Relaxed point defects in LiInSiO4 (Pnma)

Each is one defect in a periodic cell, named by the atoms that it adds and removes. Nearby atoms may have rearranged, and its site needn't be the most stable one. Unless it was free, the lattice is the bulk crystal's, which may come from another functional.

O in place of one In atom (In15Li16O65Si16, charge -2, atomic moments summing to 0.9 μB), loosely relaxed in r2SCAN:
112
Lattice="0 -6.073 -9.6924 0 6.073 -9.6924 10.4929 -6.073 0" pbc="T T T"
O 1.73 -0.379 -18.153
Si 0.938 -1.55 -17.373
Li 5.249 -3.021 -16.956
Si 9.478 -4.552 -16.576
O 8.78 -5.831 -15.822
O 8.767 -3.281 -15.821
O 0.996 -1.549 -15.753
O 0.489 1.538 -15.787
O 3.546 -3.288 -15.666
O 6.289 -1.577 -15.747
O 5.823 -4.558 -15.551
O 3.691 0.162 -15.61
Si 4.32 -4.557 -14.933
In 2.904 -1.477 -14.697
Li 10.45 -6.163 -14.499
In 7.573 -4.557 -14.379
Si 6.168 -1.528 -14.149
O 4.685 -1.574 -13.497
O 6.975 -6.328 -13.401
O 6.973 -2.784 -13.401
O 4.24 -4.557 -13.333
O 9.472 -4.56 -13.34
O 1.681 -0.253 -13.255
O 1.72 -2.796 -13.243
O 9.922 -7.615 -13.14
Si 0.933 -1.534 -12.513
In 2.373 1.515 -12.264
In 2.396 -4.557 -12.21
Li 5.248 -6.071 -12.145
Li 5.251 -3.044 -12.143
Li 5.218 0.002 -12.146
In 8.145 -7.597 -11.988
In 8.146 -1.516 -11.989
Si 9.581 -4.558 -11.731
O 0.589 -4.559 -11.107
O 0.588 1.516 -11.125
O 8.798 -9.368 -10.995
O 8.806 -5.827 -10.999
O 8.804 -3.288 -11.001
O 6.272 -7.635 -10.917
O 5.89 -4.557 -10.902
O 1.018 -1.516 -10.915
O 6.274 -1.482 -10.915
O 1.019 4.548 -10.916
O 3.611 -5.826 -10.833
O 3.608 -3.293 -10.831
O 3.534 0.24 -10.803
O 3.535 2.788 -10.805
O 5.809 1.513 -10.717
Si 4.438 -4.559 -10.111
Si 4.315 1.513 -10.076
In 2.894 -7.564 -9.785
In 2.891 -1.556 -9.781
Li 10.485 -6.08 -9.681
Li 10.488 -3.035 -9.682
Li 0.165 -6.011 -9.625
In 7.544 -4.558 -9.583
Li 0.148 -3.105 -9.618
In 7.602 1.516 -9.6
Si 6.184 -7.625 -9.311
Si 6.183 -1.492 -9.31
O 4.697 -7.638 -8.679
O 4.696 -1.479 -8.678
O 6.96 -8.894 -8.567
O 7.004 -6.369 -8.622
O 4.63 -4.558 -8.559
O 7.005 -2.746 -8.62
O 6.959 -0.221 -8.566
O 9.483 -10.626 -8.471
O 9.436 -4.557 -8.483
O 1.717 -2.672 -8.457
O 4.246 1.516 -8.47
O 1.65 -0.169 -8.399
O 1.646 3.191 -8.401
O 9.899 -7.58 -8.263
O 9.904 -1.531 -8.268
Si 0.933 -1.495 -7.676
Li 4.996 -6.007 -7.375
Li 5.012 -3.116 -7.368
In 2.353 1.514 -7.379
Li 5.255 -0.02 -7.261
In 8.128 -7.563 -7.154
In 8.134 -1.547 -7.155
O 1.49 -4.569 -7.09
Si 9.561 -4.557 -6.88
O 0.559 1.515 -6.24
O 8.792 -5.823 -6.131
O 8.795 -3.288 -6.131
O 0.994 -1.489 -6.057
O 6.295 -1.462 -6.055
O 3.546 0.247 -5.973
O 3.683 -3.204 -5.921
O 5.86 -4.549 -5.848
Si 4.317 -4.555 -5.285
In 2.906 -1.565 -5.004
Li 0.03 0.014 -4.875
Li 0.029 3.022 -4.877
Li 10.464 -9.011 -4.817
In 7.583 -4.556 -4.729
Si 6.171 -1.512 -4.456
O 4.687 -1.467 -3.807
O 6.948 -6.333 -3.719
O 6.951 -2.78 -3.718
O 4.228 -4.556 -3.638
O 9.475 -4.557 -3.642
O 1.682 -2.788 -3.561
O 1.721 -0.245 -3.551
O 9.923 -7.573 -3.448
Si 0.933 -1.508 -2.821
Li 5.218 -3.046 -2.457
Si 9.585 -4.557 -2.039
O 8.795 -5.818 -1.304

Li in place of one O atom (In16Li17O63Si16, charge +1), loosely relaxed in r2SCAN:
112
Lattice="0 -6.073 -9.6924 0 6.073 -9.6924 10.4929 -6.073 0" pbc="T T T"
O 1.898 -0.395 -18.015
Si 0.933 -1.563 -17.345
Li 5.406 -3.202 -17.005
Li 3.504 -1.241 -17.03
Si 9.656 -4.561 -16.637
O 0.694 1.491 -16.115
O 8.862 -5.81 -15.859
O 8.876 -3.296 -15.871
O 6.289 -1.519 -15.75
O 3.59 -3.186 -15.709
O 1.07 -1.576 -15.741
O 3.651 0.168 -15.733
O 5.838 -4.522 -15.567
Si 4.338 -4.486 -14.94
Li 0.021 0.009 -14.568
In 7.648 -4.547 -14.452
In 2.877 -1.516 -14.499
Si 6.185 -1.522 -14.139
O 4.694 -1.516 -13.491
O 6.923 -6.276 -13.408
O 9.503 -4.549 -13.355
O 6.974 -2.789 -13.431
O 4.217 -4.473 -13.338
O 9.875 -7.573 -13.156
O 1.657 -2.768 -13.209
O 1.659 -0.236 -13.238
Si 0.856 -1.497 -12.49
In 2.332 -4.548 -12.258
In 2.333 1.532 -12.261
Li 5.212 -6.029 -12.058
Li 5.195 -3.026 -12.05
Li 5.268 -0.001 -12.117
In 8.116 -7.571 -11.995
In 8.136 -1.51 -12.005
Si 9.56 -4.539 -11.746
O 0.561 -4.55 -11.107
O 0.562 1.544 -11.111
O 8.772 -9.348 -11.015
O 8.763 -5.797 -11.005
O 8.764 -3.279 -11.01
O 6.247 -7.56 -10.913
O 0.949 -1.468 -10.893
O 6.255 -1.54 -10.91
O 3.554 2.778 -10.868
O 0.946 4.558 -10.939
O 3.479 -5.81 -10.845
O 3.472 -3.265 -10.826
O 3.541 0.257 -10.84
O 5.822 1.516 -10.742
O 5.691 -4.547 -10.463
Si 4.331 1.517 -10.104
Si 4.134 -4.536 -9.948
In 2.862 -1.485 -9.842
Li 10.483 -9.086 -9.711
Li 10.468 -6.05 -9.707
Li 10.488 -3.064 -9.707
Li 10.404 -0.026 -9.741
In 7.587 -4.533 -9.566
In 7.592 1.525 -9.597
Si 6.154 -7.565 -9.311
Si 6.155 -1.528 -9.305
O 4.631 -7.56 -8.737
O 4.655 -1.557 -8.674
O 6.918 -8.85 -8.576
O 6.925 -0.239 -8.58
O 9.472 -10.624 -8.544
O 6.942 -6.321 -8.541
O 9.468 -4.516 -8.505
O 6.957 -2.764 -8.531
O 1.649 -2.72 -8.462
O 4.248 1.533 -8.497
O 1.698 -0.212 -8.412
O 1.697 3.24 -8.422
O 9.9 -7.529 -8.308
O 9.951 -1.462 -8.299
In 2.51 -4.482 -7.663
Si 0.904 -1.473 -7.682
In 2.352 1.51 -7.393
Li 5.25 0.021 -7.273
In 8.176 -7.613 -7.15
In 8.158 -1.482 -7.158
Li 5.348 -2.837 -7.097
Li 5.709 -6.025 -7.038
Si 9.559 -4.533 -6.898
O 0.562 1.518 -6.266
O 8.753 -5.791 -6.171
O 8.797 -3.255 -6.155
O 1.016 -1.496 -6.077
O 6.265 -1.449 -6.062
O 3.563 -3.303 -6.046
O 3.541 0.317 -5.969
O 5.841 -4.501 -5.886
Si 4.321 -4.571 -5.29
In 2.882 -1.508 -5.005
Li 10.491 -6.042 -4.87
Li 0.025 -3.02 -4.895
Li 10.48 -3.025 -4.855
In 7.617 -4.519 -4.709
Si 6.15 -1.469 -4.456
O 4.643 -1.494 -3.855
O 6.944 -6.304 -3.732
O 4.19 -4.575 -3.691
O 9.485 -4.537 -3.658
O 6.924 -2.751 -3.733
O 1.694 -2.77 -3.576
O 1.681 -0.239 -3.576
O 9.89 -7.586 -3.493
Si 0.885 -1.507 -2.86
Li 5.242 -3.042 -2.461
Si 9.564 -4.54 -2.051
O 8.779 -5.814 -1.325
In 2.836 -1.547 -0.284

Li in place of one O atom (In16Li17O63Si16, charge +3), loosely relaxed in r2SCAN:
112
Lattice="0 -6.073 -9.6924 0 6.073 -9.6924 10.4929 -6.073 0" pbc="T T T"
O 1.707 -0.298 -18.054
Si 0.924 -1.576 -17.324
Li 5.333 -3.013 -16.936
Si 9.593 -4.543 -16.61
O 0.61 1.547 -16
O 8.841 -5.822 -15.868
O 8.817 -3.278 -15.881
O 6.244 -1.532 -15.761
O 1.045 -1.565 -15.726
O 5.852 -4.547 -15.572
O 3.549 -3.302 -15.645
O 3.648 0.213 -15.595
Si 4.372 -4.559 -14.918
In 2.913 -1.531 -14.614
Li 10.458 -6.028 -14.471
Li 10.349 -8.928 -14.401
In 7.638 -4.534 -14.436
Si 6.167 -1.531 -14.154
O 4.683 -1.543 -13.496
O 6.964 -6.286 -13.439
O 9.525 -4.512 -13.365
O 6.969 -2.789 -13.428
O 4.283 -4.554 -13.308
O 1.667 -2.737 -13.246
O 1.731 -0.224 -13.204
O 9.924 -7.519 -13.082
Si 0.93 -1.47 -12.46
In 2.386 -4.477 -12.361
Li 5.279 0.017 -12.16
In 2.374 1.554 -12.25
Li 5.289 -6.035 -12.13
Li 5.297 -3.039 -12.104
In 8.11 -7.543 -12
In 8.129 -1.504 -12.018
Si 9.583 -4.512 -11.756
O 0.611 -4.438 -11.143
O 0.583 1.547 -11.1
O 8.801 -9.304 -10.989
O 8.781 -5.779 -11.026
O 8.792 -3.256 -11.01
O 6.228 -7.542 -10.926
O 6.276 -1.547 -10.916
O 3.6 0.301 -10.863
O 1.055 4.689 -10.854
O 3.459 -3.229 -10.801
O 1.032 -1.49 -10.84
O 5.892 1.533 -10.803
O 3.606 2.802 -10.846
O 3.314 -5.743 -10.688
O 5.693 -4.583 -10.669
Li 1.446 -5.672 -10.104
Si 4.421 1.543 -10.144
Si 4.206 -4.501 -10.04
In 2.983 -1.406 -9.888
In 2.963 -7.702 -9.784
Li 10.454 -6.064 -9.812
Li 10.285 -8.859 -9.711
Li 10.445 -3.119 -9.651
In 7.538 -4.53 -9.644
In 7.578 1.565 -9.591
Li 9.8 -0.236 -9.484
Si 6.168 -7.539 -9.32
Si 6.207 -1.516 -9.311
O 4.704 -1.476 -8.688
O 6.966 -8.816 -8.603
O 4.686 -7.535 -8.649
O 6.957 -6.29 -8.576
O 9.391 -4.541 -8.557
O 6.948 -2.796 -8.55
O 7.04 -0.259 -8.607
O 9.505 -10.615 -8.53
O 4.383 1.559 -8.534
O 4.071 -4.412 -8.435
O 1.937 -0.367 -8.361
O 1.7 3.222 -8.376
O 10.009 -7.407 -8.201
O 9.917 -1.604 -8.245
In 2.575 1.54 -7.467
Li 5.229 -3.004 -7.268
Si 0.749 -0.774 -7.314
Li 5.346 0.007 -7.26
In 8.101 -7.613 -7.159
Li 5.343 -6.103 -7.177
In 2.419 -4.726 -7.192
In 8.141 -1.559 -7.106
Si 9.479 -4.651 -6.973
O 0.551 0.85 -6.666
O 8.686 -5.831 -6.142
O 9.016 -3.326 -6.13
O 6.282 -1.508 -6.081
O 1.098 -1.644 -6.034
O 3.573 0.257 -5.966
O 5.865 -4.507 -5.868
O 3.539 -3.32 -5.935
Si 4.394 -4.54 -5.191
In 2.928 -1.521 -4.941
Li 0.023 -3.002 -4.848
In 7.601 -4.546 -4.684
Li 10.336 -6.051 -4.612
Si 6.19 -1.486 -4.473
O 4.701 -1.494 -3.832
O 6.948 -6.326 -3.733
O 6.993 -2.748 -3.749
O 4.289 -4.525 -3.596
O 9.498 -4.513 -3.643
O 1.688 -0.196 -3.564
O 1.745 -2.729 -3.48
O 9.94 -7.562 -3.4
Si 0.947 -1.466 -2.778
Li 5.271 -3.007 -2.471
Si 9.588 -4.497 -2.03
O 8.802 -5.778 -1.323

Li in place of one O atom (In16Li17O63Si16, charge -1), loosely relaxed in r2SCAN:
112
Lattice="0 -6.073 -9.6924 0 6.073 -9.6924 10.4929 -6.073 0" pbc="T T T"
O 1.603 -0.322 -18.183
Si 0.903 -1.534 -17.352
Li 5.284 -3.016 -16.951
Si 9.596 -4.558 -16.539
O 8.76 -3.285 -15.869
O 8.759 -5.822 -15.84
O 6.299 -1.504 -15.779
O 0.523 1.506 -15.798
O 1.011 -1.507 -15.747
O 3.584 -3.221 -15.616
O 5.836 -4.529 -15.548
Si 4.354 -4.506 -14.897
In 2.888 -1.427 -14.666
Li 0.028 0.034 -14.553
Li 0.002 -2.994 -14.546
In 7.608 -4.542 -14.424
Si 6.17 -1.494 -14.181
O 4.682 -1.484 -13.538
O 6.96 -6.313 -13.419
O 6.94 -2.771 -13.439
O 4.267 -4.512 -13.294
O 9.451 -4.519 -13.331
O 9.904 -7.6 -13.167
O 1.721 -2.759 -13.218
O 1.674 -0.222 -13.233
Si 0.902 -1.5 -12.508
In 2.415 -4.51 -12.201
In 2.374 1.514 -12.199
Li 5.27 -6.045 -12.117
Li 5.272 -3.01 -12.109
In 8.13 -1.536 -12.054
Li 5.22 -0.024 -12.081
In 8.137 -7.561 -12.015
Si 9.555 -4.519 -11.733
O 0.591 -4.503 -11.089
O 0.559 1.55 -11.115
O 8.777 -9.366 -10.992
O 8.786 -5.796 -11.001
O 8.794 -3.25 -10.984
O 6.282 -7.606 -10.91
O 0.91 -1.485 -10.912
O 6.293 -1.498 -10.916
O 0.991 4.53 -10.914
O 3.579 -5.796 -10.766
O 5.884 -4.543 -10.846
O 3.595 -3.271 -10.752
O 3.539 2.778 -10.77
O 3.503 0.222 -10.731
O 5.804 1.492 -10.672
Si 4.441 -4.538 -10.064
Si 4.305 1.49 -10.026
Li 10.284 -8.755 -9.856
In 2.893 -7.575 -9.782
Li 10.093 -0.678 -9.848
Li 0.013 0.103 -9.751
In 7.567 -4.538 -9.565
In 2.828 -1.596 -9.585
In 7.604 1.521 -9.556
Li 0.077 2.825 -9.582
Si 6.195 -7.601 -9.303
Li 0.81 -4.891 -9.278
Si 6.205 -1.491 -9.309
O 4.703 -7.596 -8.674
O 6.985 -8.866 -8.568
O 7.028 -6.356 -8.596
O 7.001 -2.75 -8.582
O 4.746 -1.468 -8.636
O 7.012 -0.236 -8.572
O 9.529 -10.673 -8.471
O 4.653 -4.556 -8.489
O 9.417 -4.524 -8.454
O 1.341 0.255 -8.355
O 4.262 1.542 -8.419
O 1.704 3.277 -8.379
O 10.024 -7.674 -8.307
O 9.876 -1.64 -8.241
Si 1.053 -1.259 -7.768
In 2.372 -4.24 -7.474
Li 5.256 -6.02 -7.285
Li 5.303 -3.048 -7.277
Li 5.226 0.015 -7.268
In 2.372 1.631 -7.282
In 8.214 -7.573 -7.167
In 8.11 -1.524 -7.1
Si 9.579 -4.523 -6.853
O 8.839 -5.826 -6.131
O 8.743 -3.288 -6.106
O 1.129 -1.441 -6.144
O 0.544 1.646 -6.145
O 3.553 -5.77 -5.966
O 6.24 -1.506 -6.041
O 3.691 -3.198 -5.898
O 3.556 0.308 -5.925
O 5.859 -4.59 -5.813
Si 4.35 -4.543 -5.21
In 2.918 -1.485 -4.96
Li 0.055 -3.045 -4.892
Li 0.019 0.071 -4.829
In 7.614 -4.549 -4.7
Si 6.154 -1.508 -4.437
O 4.675 -1.468 -3.777
O 6.97 -6.324 -3.724
O 6.938 -2.776 -3.704
O 4.24 -4.562 -3.595
O 9.485 -4.562 -3.615
O 1.721 -2.776 -3.553
O 9.934 -7.568 -3.47
O 1.721 -0.219 -3.511
Si 0.934 -1.514 -2.828
Li 5.242 -3.039 -2.378
Si 9.583 -4.559 -2.018
O 8.82 -5.849 -1.298

Li in place of one O atom (In16Li17O63Si16, charge +2, atomic moments summing to 0.6 μB), loosely relaxed in r2SCAN:
112
Lattice="0 -6.073 -9.6924 0 6.073 -9.6924 10.4929 -6.073 0" pbc="T T T"
O 1.749 -0.305 -18.038
Si 0.934 -1.548 -17.321
Li 5.327 -3.013 -16.948
Si 9.596 -4.553 -16.586
O 8.808 -5.822 -15.855
O 8.811 -3.276 -15.872
O 0.589 1.492 -15.944
O 6.231 -1.519 -15.777
O 1.012 -1.61 -15.72
O 5.847 -4.536 -15.577
O 3.549 -3.275 -15.649
Si 4.366 -4.534 -14.923
In 2.893 -1.457 -14.667
Li 0.001 0.055 -14.497
Li 10.359 -8.934 -14.414
In 7.633 -4.535 -14.435
Si 6.156 -1.516 -14.17
O 4.665 -1.515 -13.531
O 6.974 -6.295 -13.433
O 9.516 -4.511 -13.355
O 6.954 -2.778 -13.442
O 4.295 -4.543 -13.315
O 1.697 -2.733 -13.246
O 1.707 -0.218 -13.207
O 9.929 -7.546 -13.083
Si 0.937 -1.482 -12.462
In 2.412 -4.467 -12.343
Li 5.313 -6.041 -12.154
Li 5.239 -0.003 -12.164
In 2.369 1.539 -12.236
Li 5.278 -3.028 -12.115
In 8.125 -7.556 -11.994
In 8.12 -1.507 -12.019
Si 9.584 -4.514 -11.749
O 0.615 -4.462 -11.156
O 0.58 1.554 -11.09
O 8.812 -9.317 -10.977
O 8.798 -5.79 -11.021
O 8.789 -3.258 -11.009
O 6.243 -7.579 -10.93
O 6.274 -1.554 -10.915
O 5.764 -4.618 -10.758
O 3.546 -3.253 -10.81
O 1.025 -1.504 -10.843
O 3.563 0.247 -10.813
O 5.865 1.496 -10.79
O 3.588 2.769 -10.824
O 1.061 4.706 -10.841
O 3.36 -5.755 -10.694
Li 1.497 -5.625 -10.058
Si 4.303 -4.535 -10.057
Si 4.393 1.498 -10.123
In 2.963 -7.7 -9.766
Li 10.472 -6.079 -9.819
In 2.935 -1.503 -9.791
Li 10.352 -8.922 -9.665
In 7.543 -4.542 -9.641
Li 10.448 -3.098 -9.643
In 7.576 1.552 -9.594
Li 9.838 -0.201 -9.486
Si 6.18 -7.567 -9.325
Si 6.206 -1.522 -9.308
O 4.701 -7.581 -8.656
O 4.716 -1.48 -8.665
O 6.974 -8.839 -8.598
O 6.973 -6.314 -8.598
O 6.967 -2.795 -8.558
O 7.038 -0.264 -8.608
O 9.492 -10.625 -8.51
O 4.309 -4.507 -8.454
O 9.387 -4.531 -8.549
O 4.373 1.543 -8.512
O 1.682 3.224 -8.376
O 1.911 -0.327 -8.338
O 9.998 -7.398 -8.184
O 9.923 -1.571 -8.247
In 2.554 1.561 -7.454
In 2.351 -4.401 -7.411
Li 5.259 -3.03 -7.273
Si 0.736 -0.771 -7.293
Li 5.323 -0.008 -7.255
In 8.096 -7.616 -7.156
Li 5.248 -6.057 -7.25
In 8.149 -1.551 -7.11
Si 9.465 -4.647 -6.965
O 0.531 0.861 -6.636
O 8.662 -5.826 -6.144
O 8.992 -3.324 -6.127
O 6.29 -1.513 -6.072
O 3.52 -5.769 -5.981
O 3.586 -3.226 -5.954
O 1.073 -1.616 -5.992
O 3.562 0.278 -5.957
O 5.831 -4.54 -5.857
Si 4.327 -4.526 -5.237
Li 0.055 -3.03 -4.85
In 2.931 -1.501 -4.925
In 7.573 -4.548 -4.695
Li 10.342 -6.06 -4.612
Si 6.193 -1.492 -4.466
O 4.709 -1.484 -3.814
O 6.944 -6.328 -3.73
O 6.988 -2.757 -3.74
O 4.24 -4.536 -3.629
O 9.482 -4.516 -3.646
O 1.697 -0.186 -3.55
O 1.746 -2.724 -3.461
O 9.943 -7.549 -3.379
Si 0.953 -1.455 -2.764
Li 5.251 -3.029 -2.464
Si 9.59 -4.505 -2.034
O 8.799 -5.783 -1.321

Li in place of one Si atom (In16Li17O64Si15, charge -3), loosely relaxed in r2SCAN:
112
Lattice="0 -6.073 -9.6924 0 6.073 -9.6924 10.4929 -6.073 0" pbc="T T T"
O 1.646 -0.212 -18.098
Si 0.887 -1.481 -17.345
Li 5.221 -2.989 -16.93
Si 9.573 -4.556 -16.575
O 8.777 -3.29 -15.85
O 3.543 0.077 -15.855
O 0.557 1.518 -15.929
O 8.777 -5.822 -15.85
O 6.285 -1.583 -15.742
O 0.919 -1.511 -15.74
O 3.526 -3.29 -15.636
O 5.805 -4.556 -15.541
Si 4.307 -4.556 -14.915
In 2.908 -1.426 -14.709
Li 0.026 0.002 -14.555
In 7.594 -4.557 -14.425
Si 6.158 -1.533 -14.141
O 4.674 -1.581 -13.504
O 6.951 -6.305 -13.399
O 6.952 -2.808 -13.399
O 4.24 -4.556 -13.307
O 9.472 -4.556 -13.34
O 1.7 -2.789 -13.261
O 1.655 -0.259 -13.246
O 9.904 -7.618 -13.118
Si 0.919 -1.534 -12.51
In 2.35 -4.557 -12.266
In 2.445 1.517 -12.302
Li 5.181 0.096 -12.194
Li 5.225 -6.092 -12.135
Li 5.224 -3.02 -12.135
In 8.124 -7.592 -11.995
In 8.124 -1.519 -11.994
Si 9.602 -4.556 -11.736
O 0.551 -4.555 -11.149
O 0.613 1.516 -11.137
O 8.777 -9.365 -10.987
O 8.814 -5.82 -10.995
O 8.816 -3.292 -10.994
O 6.267 -7.595 -10.91
O 1.014 -1.549 -10.903
O 6.268 -1.518 -10.91
O 1.014 4.582 -10.901
O 3.549 -5.823 -10.846
O 3.551 -3.287 -10.85
O 5.838 -4.556 -10.742
O 3.498 0.234 -10.694
O 3.499 2.802 -10.694
O 5.801 1.517 -10.627
Si 4.338 -4.555 -10.108
Si 4.293 1.518 -10.026
In 2.886 -7.551 -9.763
In 2.885 -1.561 -9.763
Li 0.009 -6.052 -9.688
Li 0.01 -3.061 -9.689
Li 0.023 -0.015 -9.699
Li 0.024 3.048 -9.698
In 7.59 1.517 -9.552
In 7.6 -4.556 -9.55
Si 6.174 -7.598 -9.304
Si 6.173 -1.514 -9.305
O 4.688 -7.597 -8.681
O 4.687 -1.512 -8.681
O 6.95 -8.864 -8.557
O 7.003 -6.349 -8.609
O 7 -2.764 -8.608
O 6.949 -0.248 -8.558
O 9.471 -10.629 -8.489
O 4.254 -4.552 -8.529
O 9.507 -4.555 -8.487
O 1.647 -2.826 -8.406
O 1.68 -0.275 -8.361
O 4.234 1.519 -8.41
O 1.68 3.31 -8.361
O 9.893 -7.611 -8.318
O 9.892 -1.502 -8.316
Si 0.888 -1.558 -7.652
In 2.362 1.517 -7.378
In 2.492 -4.555 -7.218
Li 5.221 -0.051 -7.236
In 8.132 -7.567 -7.139
Li 5.222 -5.958 -7.117
Li 5.217 -3.162 -7.128
In 8.13 -1.546 -7.139
Si 9.608 -4.555 -6.876
O 8.879 -5.849 -6.154
O 6.067 -4.556 -6.16
O 8.879 -3.263 -6.154
O 3.543 -3.117 -6.16
O 0.61 1.518 -6.242
O 0.918 -1.527 -6.048
O 6.284 -1.454 -6.05
O 3.525 0.252 -5.944
Li 4.43 -4.55 -5.199
In 2.907 -1.612 -5.017
Li 10.48 -6.1 -4.877
Li 0.026 -3.041 -4.863
Li 10.48 -3.011 -4.878
In 7.502 -4.556 -4.805
Si 6.157 -1.507 -4.449
O 4.673 -1.46 -3.811
O 6.958 -6.356 -3.719
O 9.404 -4.557 -3.66
O 6.959 -2.756 -3.72
O 1.654 -2.781 -3.554
O 1.701 -0.252 -3.568
O 9.905 -7.567 -3.425
O 4.291 -4.557 -3.391
Si 0.919 -1.506 -2.816
Li 5.18 -3.136 -2.503
Si 9.535 -4.556 -2.064
O 8.777 -5.819 -1.294

Li in place of one In atom (In15Li17O64Si16, charge -2), relaxed in r2SCAN:
112
Lattice="0 -6.073 -9.6924 0 6.073 -9.6924 10.4929 -6.073 0" pbc="T T T"
O 1.714 -0.258 -18.079
Si 0.937 -1.485 -17.342
Li 5.235 -3.028 -16.963
Si 9.627 -4.557 -16.58
O 8.787 -5.819 -15.857
O 8.789 -3.294 -15.856
O 0.588 1.515 -15.939
O 6.269 -1.555 -15.755
O 3.541 -3.29 -15.657
O 0.994 -1.556 -15.729
O 3.574 0.21 -15.657
O 5.82 -4.556 -15.552
Si 4.324 -4.557 -14.926
In 2.894 -1.481 -14.687
Li 0.011 -3.02 -14.568
Li 0.098 0.054 -14.617
In 7.629 -4.556 -14.444
Si 6.165 -1.536 -14.154
O 4.676 -1.558 -13.51
O 6.965 -6.317 -13.418
O 6.965 -2.796 -13.418
O 4.24 -4.557 -13.322
O 9.484 -4.559 -13.325
O 1.715 -2.79 -13.238
O 1.693 -0.251 -13.231
O 9.918 -7.615 -13.128
Si 0.923 -1.528 -12.505
In 2.374 -4.558 -12.223
In 2.362 1.516 -12.238
Li 5.24 -6.06 -12.117
Li 5.239 -3.054 -12.117
Li 5.217 -0.005 -12.134
In 8.142 -7.591 -12
In 8.142 -1.524 -12.001
Si 9.58 -4.557 -11.723
O 0.567 -4.559 -11.124
O 0.581 1.516 -11.094
O 8.777 -9.367 -11.005
O 8.798 -5.827 -10.99
O 8.797 -3.288 -10.991
O 6.267 -7.601 -10.916
O 1.01 -1.524 -10.901
O 6.266 -1.515 -10.915
O 1.011 4.556 -10.9
O 3.574 -5.823 -10.826
O 5.843 -4.557 -10.774
O 3.574 -3.291 -10.827
O 3.53 0.24 -10.788
O 3.529 2.792 -10.789
O 5.808 1.516 -10.699
Si 4.36 -4.558 -10.062
Si 4.311 1.516 -10.064
In 2.87 -7.542 -9.764
In 2.868 -1.574 -9.764
Li 0.004 -0.027 -9.667
Li 0.005 3.057 -9.668
Li 0.086 -6.009 -9.62
In 7.579 -4.558 -9.576
Li 0.084 -3.108 -9.617
In 7.61 1.517 -9.57
Si 6.171 -7.601 -9.309
Si 6.171 -1.513 -9.309
O 4.681 -7.619 -8.68
O 4.681 -1.496 -8.68
O 6.948 -8.872 -8.575
O 6.969 -6.342 -8.59
O 6.971 -2.772 -8.591
O 6.947 -0.243 -8.575
O 9.476 -10.63 -8.5
O 4.359 -4.556 -8.488
O 9.461 -4.557 -8.486
O 4.233 1.516 -8.457
O 1.712 -2.785 -8.387
O 1.681 -0.238 -8.376
O 1.681 3.269 -8.377
O 9.917 -7.595 -8.273
O 9.918 -1.519 -8.274
Si 0.935 -1.558 -7.651
Li 2.287 -4.558 -7.375
In 2.337 1.516 -7.381
Li 5.069 -6.006 -7.333
Li 5.065 -3.11 -7.34
Li 5.238 -0.014 -7.27
In 8.14 -7.601 -7.149
In 8.14 -1.513 -7.149
Si 9.558 -4.558 -6.88
O 0.555 1.515 -6.24
O 8.774 -5.824 -6.148
O 8.776 -3.29 -6.148
O 6.27 -1.485 -6.063
O 3.569 -3.253 -5.965
O 0.995 -1.486 -6.037
O 3.542 0.248 -5.965
O 5.807 -4.555 -5.857
Si 4.273 -4.557 -5.28
In 2.895 -1.56 -4.995
Li 0.101 -3.093 -4.927
Li 0.011 -0.022 -4.876
In 7.564 -4.558 -4.743
Si 6.165 -1.506 -4.461
O 4.677 -1.485 -3.818
O 6.939 -6.335 -3.726
O 9.449 -4.557 -3.654
O 6.94 -2.779 -3.726
O 4.211 -4.557 -3.645
O 1.692 -2.79 -3.539
O 1.716 -0.252 -3.546
O 9.919 -7.572 -3.436
Si 0.923 -1.513 -2.812
Li 5.217 -3.036 -2.443
Si 9.56 -4.557 -2.05
O 8.774 -5.82 -1.313
